Relaxed structures: amorphous C59B22N13H6 at 2.664 g/cm³

A learned potential made each cell by melting and quenching, and DFT then relaxed it at 0 K.

A cell of the glass, at a fixed density (B22C60H6N14), relaxed in r2SCAN+rVV10:
102
Lattice="8.9771 0 0 0 8.9771 0 0 0 8.9771" pbc="T T T"
B 2.406 1.268 0.087
N 7.703 1.588 0.062
H 6.879 2.162 0.184
B 8.873 2.355 0.219
N 0.45 6.119 0.372
N 8.905 3.769 0.496
B 5.305 6.316 0.659
C 2.383 8.008 0.789
N 2.292 4.564 0.863
B 8.694 7.444 0.936
C 5.994 7.682 0.901
H 6.009 3.075 0.968
C 5.16 3.76 0.981
C 5.38 0.092 1.21
C 2.644 0.382 1.313
C 5.685 5.116 1.421
C 1.442 5.654 1.448
C 2.065 7.013 1.836
C 7.268 7.568 1.77
B 4.028 0.043 1.859
B 2.743 3.439 1.895
C 4.157 3.255 1.963
C 6.291 0.689 2.199
C 0.739 7.646 2.306
C 1.76 0.889 2.355
C 7.408 8.935 2.428
C 6.506 5.293 2.609
C 0.764 0.065 2.736
C 1.8 2.334 2.719
C 0.75 5.379 2.808
C 7.115 6.535 2.85
C 6.097 1.892 2.875
B 3.258 6.999 2.871
C 8.493 0.665 2.957
B 4.664 2.298 2.951
N 4.077 8.122 3.012
C 8.407 2.074 3.231
C 0.585 2.863 3.212
C 7.134 2.667 3.324
C 0.302 6.602 3.258
H 4.402 5.373 3.54
B 6.971 4.194 3.623
C 0.752 4.244 3.696
N 3.561 5.881 3.846
N 3.852 1.636 3.892
H 2.789 5.214 3.97
B 2.62 2.268 4.143
C 8.023 6.82 4.069
B 4.824 8.407 4.248
C 4.35 0.784 4.914
N 7.332 4.688 4.886
C 1.128 4.514 5.032
B 3.852 6.782 5.04
N 5.161 7.309 5.109
H 5.037 4.325 5.225
C 7.773 5.858 5.184
B 8.027 7.979 5.173
C 1.479 7.324 5.477
C 2.761 7.72 5.55
C 2.397 2.515 5.673
B 1.3 5.828 5.686
C 3.148 0.156 5.834
C 1.996 1.069 5.819
C 0.695 0.653 5.935
C 6.92 8.729 5.902
C 8.571 1.544 6.049
C 0.402 8.153 6.014
C 7.208 1.095 6.134
C 1.325 3.494 6.126
C 4.422 4.172 6.113
C 4.764 1.602 6.167
H 3.638 4.934 6.165
C 3.793 2.811 6.298
B 8.871 2.921 6.401
B 5.731 7.809 6.428
C 6.151 2.024 6.475
B 7.501 6.012 6.711
C 6.425 3.274 7.007
C 7.755 3.717 6.995
C 4.049 0.593 7.1
C 1.506 5.532 7.13
N 6.288 6.574 7.111
N 1.64 4.222 7.416
C 5.326 4.26 7.392
C 0.268 7.7 7.509
N 7.971 4.979 7.593
C 5.472 5.715 7.73
C 4.819 8.447 7.672
B 3.768 2.669 7.84
N 3.441 1.351 8.129
C 1.251 6.619 8.098
C 3.779 7.473 8.111
C 4.223 6.15 8.364
C 2.393 7.547 8.47
C 8.526 8.24 8.514
B 7.392 0.306 8.554
C 4.453 3.789 8.586
B 1.344 3.648 8.847
C 5.9 8.753 8.788
N 1.299 2.135 8.947
B 3.462 4.923 8.921
B 8.548 4.964 8.86

A cell of the glass, at a fixed density (B23C62H7N14), relaxed in r2SCAN+rVV10:
106
Lattice="9.0686 0 0 0 9.0686 0 0 0 9.0686" pbc="T T T"
C 7.404 4.923 0.047
C 0.41 1.005 0.115
C 4.226 7.796 0.138
C 5.961 4.443 0.239
B 3.091 6.471 0.337
N 8.095 1.091 0.478
N 5.606 1.235 0.496
N 7.804 7.614 0.47
N 3.1 1.081 0.6
C 3.156 3.609 0.653
H 5.121 7.771 0.721
B 6.878 1.723 0.933
C 0.77 4.831 1.025
C 8.388 4.436 1.07
B 1.708 3.602 1.21
B 1.553 0.974 1.32
B 4.404 1.551 1.377
C 5.536 3.932 1.665
C 4.175 3.141 1.751
C 8.012 3.447 1.909
C 2.764 6.434 1.949
B 8.285 7.534 1.925
C 6.667 2.935 1.988
N 1.555 8.769 2.022
H 6.472 5.797 2.099
C 1.185 2.421 2.187
C 1.357 5.69 2.241
C 5.619 5.217 2.462
C 2.634 7.895 2.506
C 8.851 2.516 2.577
N 4.967 7.64 2.731
C 3.93 8.478 2.731
C 4.315 0.812 2.828
B 4.355 6.182 2.755
C 0.302 6.694 2.757
N 7.616 8.308 2.929
C 6.722 1.857 3
C 1.957 3.321 3.007
B 6.206 8.454 2.96
C 3.41 2.99 3.162
B 1.156 8.045 3.22
C 5.747 0.841 3.331
C 8.107 1.642 3.342
N 3.333 1.553 3.537
C 1.341 4.557 3.57
C 8.598 5.994 3.811
B 8.301 0.243 4.037
H 6.032 3.107 4.042
C 8.942 4.724 4.058
B 5.527 5.31 4.077
H 1.329 0.682 4.336
C 4.084 5.944 4.42
C 3.93 3.418 4.548
N 0.762 8.9 4.471
C 5.374 3.735 4.614
C 7.716 6.516 4.814
B 5.873 0.312 4.854
B 3.532 1.758 5.02
C 1.896 4.898 4.954
C 6.397 6.214 4.956
C 3.368 4.725 5.087
C 3.861 7.237 5.181
N 7.371 0.218 5.291
N 8.662 4.079 5.303
C 1.594 6.283 5.43
C 2.422 7.339 5.429
C 4.748 8.417 5.373
H 7.473 8.325 5.635
C 4.641 0.831 5.714
C 1.32 8.313 5.836
B 1.032 3.934 5.939
B 6.06 4.173 5.904
C 7.587 3.692 5.998
C 8.216 6.77 6.118
C 1.192 2.408 6.191
C 2.398 1.601 6.309
C 6.03 6.621 6.329
C 0.557 6.992 6.319
B 7.315 0.988 6.546
C 3.734 4.645 6.517
C 4.784 7.31 6.476
C 0.102 1.908 6.882
C 7.823 2.511 6.878
C 1.747 0.233 6.985
N 5.03 4.554 6.973
C 4.597 1.289 7.122
C 7.213 6.711 7.113
C 3.414 1.935 7.374
C 1.418 4.465 7.403
C 2.811 4.633 7.546
N 6.83 0.204 7.691
B 4.051 7.783 7.689
C 0.622 0.882 7.787
B 0.95 6.607 7.784
H 7.419 2.661 7.882
C 2.595 8.423 7.881
B 5.651 0.898 8.168
H 7.751 4.472 8.164
C 4.973 4.619 8.394
N 2.002 7.178 8.454
B 0.814 5.151 8.583
B 7.511 6.509 8.657
B 3.084 2.315 8.813
C 3.533 4.819 8.826
B 7.631 8.925 8.881
C 3.318 8.915 9.052

A cell of the glass, at a fixed density (B23C61H6N13), relaxed in r2SCAN+rVV10:
103
Lattice="8.9998 0 0 0 8.9998 0 0 0 8.9998" pbc="T T T"
C 2.35 0.772 0.011
C 4.373 2.039 0.135
C 7.909 3.762 0.081
C 7.901 7.311 0.119
C 6.546 7.843 0.052
C 3.11 6.235 0.192
B 3.652 8.823 0.214
C 0.255 3.001 0.304
C 6.195 0.289 0.539
C 8.639 1.549 0.544
C 7.46 4.98 0.623
C 6.041 5.258 0.618
H 0.323 0.733 0.732
C 2.719 3.843 0.706
H 1.911 1.375 0.783
C 4.81 0.776 0.88
N 3.576 7.438 0.875
C 3.637 2.774 1.027
C 8.292 6.184 1.034
C 0.756 5.999 1.134
B 7.212 1.282 1.228
C 5.01 4.673 1.248
C 3.529 5.075 1.162
B 1.32 3.461 1.391
H 1.956 8.523 1.645
B 3.738 7.137 2.237
C 4.888 1.328 2.365
C 4.122 2.663 2.408
C 6.355 1.792 2.502
C 0.86 5.953 2.461
N 1.682 8.975 2.502
C 5.093 3.875 2.594
C 3.407 5.65 2.611
N 1.172 3.164 2.739
C 8.379 6.357 2.664
C 6.416 3.217 2.826
C 8.246 7.796 2.974
H 3.348 2.709 3.171
C 7.542 3.905 3.155
B 7.256 5.42 3.221
B 0.484 8.693 3.166
B 2.59 0.673 3.333
B 7.257 0.858 3.334
C 1.992 5.59 3.347
C 7.036 8.337 3.301
C 4.179 0.479 3.412
N 5.92 5.981 3.363
C 4.247 7.955 3.413
B 8.893 3.056 3.499
C 4.686 5.112 3.514
B 5.759 7.41 3.532
B 1.595 4.016 3.872
C 8.447 1.556 4.128
C 0.489 0.423 4.536
C 2.106 6.578 4.482
C 3.247 7.617 4.572
N 1.944 0.922 4.691
C 4.396 0.694 4.929
B 8.888 4.104 5.011
N 2.335 3.438 5.072
C 4.322 5.197 5.096
H 4.351 1.749 5.224
C 7.615 1.949 5.302
C 3.296 6.276 5.32
C 8.939 5.597 5.447
C 0.914 6.801 5.401
C 3.065 8.932 5.351
B 1.841 2.184 5.599
B 0.194 8.254 5.559
C 5.627 0.111 5.672
C 6.028 7.609 5.661
N 7.914 3.206 5.781
B 3.437 4.004 5.794
C 7.732 6.015 5.918
C 6.811 1.001 5.975
C 7.349 7.394 6.04
B 5.41 6.005 6.084
N 6.671 5.228 6.181
B 6.807 3.874 6.466
C 2.842 6.269 6.694
C 1.562 6.744 6.748
C 8.296 8.296 6.817
B 2.832 8.935 6.876
C 1.343 1.96 7.076
C 7.493 0.512 7.211
N 3.554 3.489 7.19
B 5.181 8.886 7.196
N 6.033 3.167 7.461
N 4.954 6.199 7.573
C 1.888 0.827 7.679
N 3.931 8.659 7.7
B 4.69 2.889 7.837
C 3.662 6.155 7.799
N 1.115 3.065 7.962
C 0.981 6.95 7.963
C 8.733 7.546 8.052
C 6.375 8.995 8.093
B 7.921 1.56 8.194
B 2.436 3.593 8.161
C 7.156 2.878 8.289
H 1.511 5.134 8.454
B 5.741 6.524 8.762
C 1.602 6.096 8.985

A cell of the glass, at a fixed density (B22C61H6N14), relaxed in r2SCAN+rVV10:
103
Lattice="9.008 0 0 0 9.008 0 0 0 9.008" pbc="T T T"
C 2.675 5.209 0.044
C 6.23 3.732 0.076
C 6.983 1.1 0.282
C 8.477 6.094 0.331
C 0.264 1.99 0.352
C 3.178 2.993 0.403
H 7.149 3.248 0.377
C 1.918 6.464 0.383
C 2.779 7.766 0.466
H 2.032 8.559 0.56
C 2.191 3.952 0.73
C 4.499 0.977 0.756
C 6.125 7.198 0.816
C 3.502 1.865 1.092
B 5.968 4.739 1.223
C 5.383 6.129 1.201
C 7.22 0.268 1.362
C 0.473 1.202 1.511
C 8.862 5.85 1.632
C 1.262 6.387 1.831
C 3.544 7.836 1.842
C 6.099 8.368 1.782
C 4.648 8.974 1.807
C 8.545 0.209 1.87
C 1.545 3.895 2.132
B 0.046 4.224 2.063
B 4.332 6.498 2.313
C 2.996 1.736 2.424
C 1.491 1.376 2.529
H 5.814 2.626 2.534
B 2.135 5.277 2.491
C 1.251 7.65 2.644
C 6.597 4.515 2.68
N 3.503 5.33 2.727
C 1.995 2.715 2.946
B 7.997 5.509 2.917
N 8.909 8.259 2.854
C 7.943 3.914 2.962
C 2.511 8.08 3.012
B 4.355 1.084 3.089
N 5.636 1.889 3.196
C 6.193 7.89 3.235
H 1.226 0.805 3.383
B 4.116 4.445 3.609
C 5.114 6.991 3.555
B 7.858 7.643 3.611
C 5.668 4.471 3.779
B 6.752 1.336 3.862
N 8.143 6.326 4.117
N 8 1.932 4.228
C 8.283 3.354 4.294
C 6.638 8.791 4.283
B 3.144 8.512 4.431
N 4.023 0.64 4.495
C 2.002 2.908 4.466
C 3.196 3.875 4.781
C 0.692 3.636 4.936
C 4.697 6.777 4.859
C 6.1 4.32 5.112
C 1.131 5.081 5.088
B 0.077 6.205 5.15
N 0.935 0.619 5.23
B 8.584 1.094 5.244
C 2.489 5.193 5.182
B 1.989 1.564 5.365
C 7.353 3.839 5.375
B 4.056 1.597 5.577
C 3.399 6.298 5.641
C 6.415 8.287 5.59
N 2.724 7.836 5.743
C 5.593 7.203 5.828
C 4.051 3.245 5.883
B 1.179 8.357 5.933
N 0.181 7.28 6.095
C 5.158 4.314 6.297
C 7.631 1.08 6.483
B 0.403 3.469 6.515
N 2.992 1.26 6.585
C 6.676 0.126 6.713
C 7.797 3.654 6.777
C 4.258 5.604 6.895
B 3.018 2.797 7.066
C 5.32 6.678 7.184
B 2.78 8.801 7.175
C 7.833 2.221 7.284
N 1.507 3.187 7.36
B 0.521 7.417 7.43
B 6.471 4.46 7.469
N 1.282 8.694 7.479
C 5.64 0.13 7.687
N 6.505 5.967 7.665
H 0.816 0.531 7.802
H 0.692 5.449 7.848
C 4.895 7.965 7.921
C 3.635 4.903 8.119
C 3.939 3.391 8.278
N 3.554 8.183 8.283
C 5.317 2.838 8.516
C 0.639 6.347 8.499
C 5.569 1.278 8.719
C 8.048 1.8 8.669
B 1.292 2.959 8.748
B 7.079 6.47 8.837
